Relaxed structures: Fm-3m ThN(100) on I41/amd Mo2N(100)

5 cells of ThN(100) on 2 of Mo2N(100), with [031] along [001]; the film is strained by +4.3% and −3.0% in the plane and −0.1% along its normal. The learned potential PET-MAD placed the film on the substrate, for up to three pairs of terminations. DFT then relaxed up to 6 Å on each side of the interface, with the rest of the substrate held and the rest of the film rigid, and the same atoms of each slab alone.

The interface (48 Mo, 49 N and 25 Th atoms), relaxed in r2SCAN+rVV10:
122
Lattice="0 7.9133 0 -8.5105 0 0 0 0 38.4" pbc="T T F"
N -6.383 0.152 7.402
N -2.128 0.152 7.402
N -4.256 5.768 7.401
N -0.001 5.768 7.401
Mo -6.382 5.973 7.693
Mo -2.127 5.973 7.693
Mo -4.257 7.864 7.696
Mo -0.002 7.864 7.696
Mo -6.383 2.135 7.801
Mo -2.128 2.135 7.801
Mo -8.508 3.792 7.8
Mo -4.253 3.792 7.8
Mo -4.259 6.005 9.654
Mo -0.004 6.005 9.654
Mo -6.379 7.835 9.651
Mo -2.124 7.835 9.651
Mo -4.255 1.75 9.793
Mo 0.001 1.75 9.793
N -6.384 2.045 9.787
N -2.129 2.045 9.787
N -4.255 3.882 9.785
N 0 3.882 9.785
Mo -6.38 4.178 9.789
Mo -2.125 4.178 9.789
N -4.261 5.954 11.802
N -0.006 5.954 11.802
N -6.385 7.891 11.801
N -2.13 7.891 11.801
Mo -8.508 0.13 11.894
Mo -4.253 0.13 11.894
Mo -6.384 2.078 11.889
Mo -2.129 2.078 11.889
Mo -8.509 3.855 11.89
Mo -4.254 3.855 11.89
Mo -6.384 5.805 11.894
Mo -2.128 5.805 11.894
Mo -4.256 1.851 13.942
Mo -4.291 6.007 13.924
Mo -0.004 6.018 13.938
Mo -6.391 7.842 13.948
Mo -0.007 1.879 13.997
N -6.378 2.001 14.036
N -2.127 2.003 14.03
N -4.263 3.933 14.024
N -0.018 3.953 14.043
Mo -6.406 4.07 14.021
Mo -2.126 4.083 13.97
Mo -2.124 7.841 13.95
Mo -8.485 0.121 16.046
Mo -4.291 0.156 15.966
Mo -2.109 5.796 16.03
N -4.266 5.973 16.046
N -6.394 7.89 16.041
Mo -4.198 3.886 16.105
Mo -6.394 5.822 16.064
N -0.004 5.918 16.071
N -2.156 7.896 16.132
Mo -6.423 2.009 16.204
Mo -2.082 2.077 16.223
Mo -8.47 3.837 16.233
Mo -4.255 6.01 18.016
Mo -4.333 1.933 18.09
Mo -6.306 3.853 18.141
Mo -2.115 4.223 18.126
Mo -0.048 6.193 18.12
Mo -2.206 7.784 18.133
Mo -8.446 1.879 18.317
N -6.324 1.576 18.364
N -2.135 2.021 18.359
N -4.193 3.982 18.386
N -8.441 4.05 18.379
Mo -6.469 7.324 18.882
Th -2.431 2.777 20.821
Th -7.641 4.539 20.813
Th -5.867 1.562 20.905
N -8.45 2.125 20.905
Th -4.003 6.052 20.921
N -6.48 7.002 20.927
Th -0.594 7.613 20.945
N -1.645 5.101 21.235
N -2.966 0.408 21.257
N -4.752 3.757 21.32
N -7.488 4.502 23.449
N -4.069 6.097 23.427
N -5.748 1.327 23.502
Th -8.301 2.117 23.532
N -2.335 2.867 23.459
Th -6.621 6.889 23.469
N -0.666 7.656 23.533
Th -3.216 0.535 23.58
Th -4.955 3.722 23.594
Th -1.491 5.247 23.563
N -3.209 0.536 26.118
Th -5.761 1.325 26.118
N -8.315 2.119 26.118
Th -2.357 2.908 26.118
N -4.911 3.702 26.118
Th -7.463 4.49 26.118
N -1.507 5.284 26.118
Th -4.059 6.073 26.118
N -6.613 6.867 26.118
Th -0.655 7.656 26.118
Th -3.202 0.528 28.613
Th -8.308 2.11 28.613
Th -4.904 3.693 28.613
Th -1.5 5.276 28.613
Th -6.606 6.858 28.613
N -5.759 1.327 28.76
N -2.355 2.91 28.76
N -7.461 4.492 28.76
N -4.057 6.075 28.76
N -0.653 7.658 28.76
N -3.2 0.537 31.049
N -8.306 2.119 31.049
N -4.902 3.702 31.049
N -1.498 5.285 31.049
N -6.604 6.867 31.049
Th -5.754 1.317 31.126
Th -2.35 2.9 31.126
Th -7.456 4.483 31.126
Th -4.052 6.065 31.126
Th -0.648 7.648 31.126

The strained slab of Fm-3m ThN(100) alone (25 N and 25 Th atoms), relaxed in r2SCAN+rVV10:
50
Lattice="0 7.9133 0 -8.5105 0 0 0 0 23.04" pbc="T T F"
N -3.231 0.471 6.4
N -8.338 2.054 6.4
N -4.933 3.636 6.4
N -1.529 5.219 6.4
N -6.635 6.802 6.4
Th -5.784 1.263 6.45
Th -2.38 2.845 6.45
Th -7.486 4.428 6.45
Th -4.082 6.011 6.45
Th -0.678 7.593 6.45
N -5.784 1.262 8.889
N -2.38 2.845 8.889
N -7.486 4.428 8.889
N -4.082 6.01 8.889
N -0.678 7.593 8.889
Th -3.231 0.471 8.982
Th -8.337 2.054 8.982
Th -4.933 3.637 8.982
Th -1.529 5.219 8.982
Th -6.635 6.802 8.982
N -3.232 0.473 11.518
Th -5.784 1.262 11.518
N -8.338 2.056 11.518
Th -2.38 2.844 11.518
N -4.934 3.638 11.518
Th -7.486 4.427 11.518
N -1.53 5.221 11.518
Th -4.082 6.01 11.518
N -6.636 6.804 11.518
Th -0.677 7.592 11.518
Th -3.225 0.464 14.013
Th -8.331 2.047 14.013
Th -4.927 3.629 14.013
Th -1.523 5.212 14.013
Th -6.629 6.795 14.013
N -5.781 1.264 14.16
N -2.377 2.846 14.16
N -7.483 4.429 14.16
N -4.079 6.012 14.16
N -0.675 7.594 14.16
N -3.222 0.473 16.449
N -8.329 2.056 16.449
N -4.925 3.639 16.449
N -1.52 5.221 16.449
N -6.627 6.804 16.449
Th -5.776 1.254 16.526
Th -2.372 2.837 16.526
Th -7.479 4.419 16.526
Th -4.074 6.002 16.526
Th -0.67 7.585 16.526
